Relaxed structures: Fm-3m Pt(110) on Fm-3m CdO(100)

6 cells of Pt(110) on 6 of CdO(100), with [1-1-1] along [011]; the film is strained by +3.5% and −2.4% in the plane and −0.4% along its normal. The learned potential PET-MAD placed the film on the substrate, for up to three pairs of terminations. DFT then relaxed up to 6 Å on each side of the interface, with the rest of the substrate held and the rest of the film rigid, and the same atoms of each slab alone.

The interface (Cd60O60Pt54), relaxed in r2SCAN+rVV10:
174
Lattice="6.6548 0 0 0 9.9822 0 0 0 48" pbc="T T F"
Cd 1.665 1.662 6.894
Cd 4.992 1.662 6.894
O 0 3.326 6.887
O 3.327 3.326 6.887
Cd 1.665 4.989 6.894
Cd 4.992 4.989 6.894
O 0 6.654 6.887
O 3.327 6.654 6.887
Cd 1.665 8.317 6.894
Cd 4.992 8.317 6.894
O 0 9.981 6.887
O 3.327 9.981 6.887
O 1.66 1.662 9.23
O 4.987 1.662 9.23
Cd 3.325 3.325 9.218
Cd 6.652 3.325 9.218
O 1.66 4.989 9.23
O 4.987 4.989 9.23
Cd 3.325 6.652 9.218
Cd 6.652 6.652 9.218
O 1.66 8.317 9.23
O 4.987 8.317 9.23
Cd 3.325 9.98 9.218
Cd 6.652 9.98 9.218
O 0 0 11.558
O 3.327 0 11.558
Cd 1.664 1.664 11.558
Cd 4.991 1.664 11.558
O 0 3.327 11.558
O 3.327 3.327 11.558
Cd 1.664 4.991 11.558
Cd 4.991 4.991 11.558
O 0 6.655 11.558
O 3.327 6.655 11.558
Cd 1.664 8.319 11.558
Cd 4.991 8.319 11.558
Cd 0 0 13.911
Cd 3.327 0 13.911
O 1.664 1.664 13.911
O 4.991 1.664 13.911
Cd 0 3.327 13.911
Cd 3.327 3.327 13.911
O 1.664 4.991 13.911
O 4.991 4.991 13.911
Cd 0 6.655 13.911
Cd 3.327 6.655 13.911
O 1.664 8.319 13.911
O 4.991 8.319 13.911
O 0 0 16.264
O 3.327 0 16.264
Cd 1.664 1.664 16.264
Cd 4.991 1.664 16.264
O 0 3.327 16.264
O 3.327 3.327 16.264
Cd 1.664 4.991 16.264
Cd 4.991 4.991 16.264
O 0 6.655 16.264
O 3.327 6.655 16.264
Cd 1.664 8.319 16.264
Cd 4.991 8.319 16.264
Cd 0 0 18.617
Cd 3.327 0 18.617
O 1.664 1.664 18.617
O 4.991 1.664 18.617
Cd 0 3.327 18.617
Cd 3.327 3.327 18.617
O 1.664 4.991 18.617
O 4.991 4.991 18.617
Cd 0 6.655 18.617
Cd 3.327 6.655 18.617
O 1.664 8.319 18.617
O 4.991 8.319 18.617
O 0 0 20.97
O 3.327 0 20.97
Cd 1.664 1.664 20.97
Cd 4.991 1.664 20.97
O 0 3.327 20.97
O 3.327 3.327 20.97
Cd 1.664 4.991 20.97
Cd 4.991 4.991 20.97
O 0 6.655 20.97
O 3.327 6.655 20.97
Cd 1.664 8.319 20.97
Cd 4.991 8.319 20.97
Cd 0 0 23.322
Cd 3.327 0 23.322
O 1.664 1.664 23.322
O 4.991 1.664 23.322
Cd 0 3.327 23.322
Cd 3.327 3.327 23.322
O 1.664 4.991 23.322
O 4.991 4.991 23.322
Cd 0 6.655 23.322
Cd 3.327 6.655 23.322
O 1.664 8.319 23.322
O 4.991 8.319 23.322
Cd 1.667 1.665 25.579
Cd 4.993 1.665 25.604
O 3.307 3.418 25.648
O 0.026 9.896 25.649
O 0.007 3.374 25.679
Cd 1.62 4.993 25.681
Cd 5.027 4.968 25.655
O 3.343 6.623 25.72
O 6.647 6.69 25.722
Cd 1.714 8.321 25.683
Cd 4.962 8.345 25.656
O 3.327 9.938 25.677
O 1.668 1.666 27.774
O 4.995 1.667 27.785
Cd 0.019 0.038 27.912
Cd 3.319 3.298 27.91
Cd 3.377 6.522 27.986
Cd 6.621 6.792 27.989
O 4.94 4.939 28.122
O 5.061 8.377 28.122
Cd 3.302 0.161 28.216
Cd 0.038 3.174 28.206
O 1.487 5.026 28.199
O 1.863 8.289 28.2
Pt 5.062 4.248 30.199
Pt 0.756 5.665 30.237
Pt 2.611 7.658 30.237
Pt 4.96 9.075 30.197
Pt 0.564 0.843 30.401
Pt 2.816 2.502 30.407
Pt 5.013 6.662 31.42
Pt 2.796 0.048 31.558
Pt 5.015 1.665 31.553
Pt 0.576 3.291 31.556
Pt 2.857 4.972 31.565
Pt 0.512 8.349 31.565
Pt 5.025 4.167 32.893
Pt 0.572 5.84 32.884
Pt 2.794 7.467 32.883
Pt 4.996 9.139 32.895
Pt 0.566 0.83 33.054
Pt 2.8 2.493 33.057
Pt 5.008 1.656 34.34
Pt 0.556 3.365 34.319
Pt 2.795 5.007 34.323
Pt 5.008 6.648 34.279
Pt 0.567 8.288 34.323
Pt 2.805 9.93 34.32
Pt 0.571 0.823 35.708
Pt 2.79 2.487 35.708
Pt 5.008 4.151 35.708
Pt 0.571 5.814 35.708
Pt 2.79 7.478 35.708
Pt 5.008 9.142 35.708
Pt 5.009 1.658 37.063
Pt 0.573 3.322 37.063
Pt 2.791 4.986 37.063
Pt 5.009 6.649 37.063
Pt 0.573 8.313 37.063
Pt 2.791 9.977 37.063
Pt 0.574 0.828 38.437
Pt 2.793 2.492 38.437
Pt 5.011 4.155 38.437
Pt 0.574 5.819 38.437
Pt 2.793 7.483 38.437
Pt 5.011 9.147 38.437
Pt 5.013 1.656 39.931
Pt 0.576 3.32 39.931
Pt 2.794 4.984 39.931
Pt 5.013 6.647 39.931
Pt 0.576 8.311 39.931
Pt 2.794 9.975 39.931
Pt 0.577 0.824 41.099
Pt 2.795 2.487 41.099
Pt 5.013 4.151 41.099
Pt 0.577 5.815 41.099
Pt 2.795 7.478 41.099
Pt 5.013 9.142 41.099

The strained slab of Fm-3m Pt(110) alone (Pt54), relaxed in r2SCAN+rVV10:
54
Lattice="6.6548 0 0 0 9.9822 0 0 0 24" pbc="T T F"
Pt 0.676 1.079 6.636
Pt 2.895 2.743 6.636
Pt 5.113 4.406 6.636
Pt 0.677 6.07 6.636
Pt 2.895 7.734 6.636
Pt 5.114 9.398 6.636
Pt 2.87 0.185 7.789
Pt 5.088 1.848 7.791
Pt 0.652 3.512 7.79
Pt 2.87 5.175 7.791
Pt 5.089 6.839 7.79
Pt 0.652 8.503 7.79
Pt 0.591 0.872 9.291
Pt 2.809 2.536 9.291
Pt 5.028 4.2 9.291
Pt 0.591 5.864 9.291
Pt 2.809 7.527 9.291
Pt 5.028 9.191 9.291
Pt 5.007 1.647 10.611
Pt 0.571 3.311 10.611
Pt 2.789 4.975 10.611
Pt 5.007 6.638 10.611
Pt 0.571 8.302 10.611
Pt 2.789 9.966 10.611
Pt 0.575 0.803 12.005
Pt 2.793 2.467 12.005
Pt 5.011 4.13 12.005
Pt 0.575 5.794 12.005
Pt 2.793 7.458 12.005
Pt 5.011 9.121 12.005
Pt 5.012 1.638 13.36
Pt 0.576 3.301 13.36
Pt 2.794 4.965 13.36
Pt 5.012 6.629 13.36
Pt 0.576 8.293 13.36
Pt 2.794 9.956 13.36
Pt 0.578 0.808 14.734
Pt 2.796 2.471 14.734
Pt 5.014 4.135 14.734
Pt 0.578 5.799 14.734
Pt 2.796 7.463 14.734
Pt 5.014 9.126 14.734
Pt 5.016 1.636 16.228
Pt 0.579 3.299 16.228
Pt 2.797 4.963 16.228
Pt 5.016 6.627 16.228
Pt 0.579 8.29 16.228
Pt 2.797 9.954 16.228
Pt 0.58 0.803 17.396
Pt 2.798 2.467 17.396
Pt 5.017 4.131 17.396
Pt 0.58 5.794 17.396
Pt 2.798 7.458 17.396
Pt 5.017 9.122 17.396
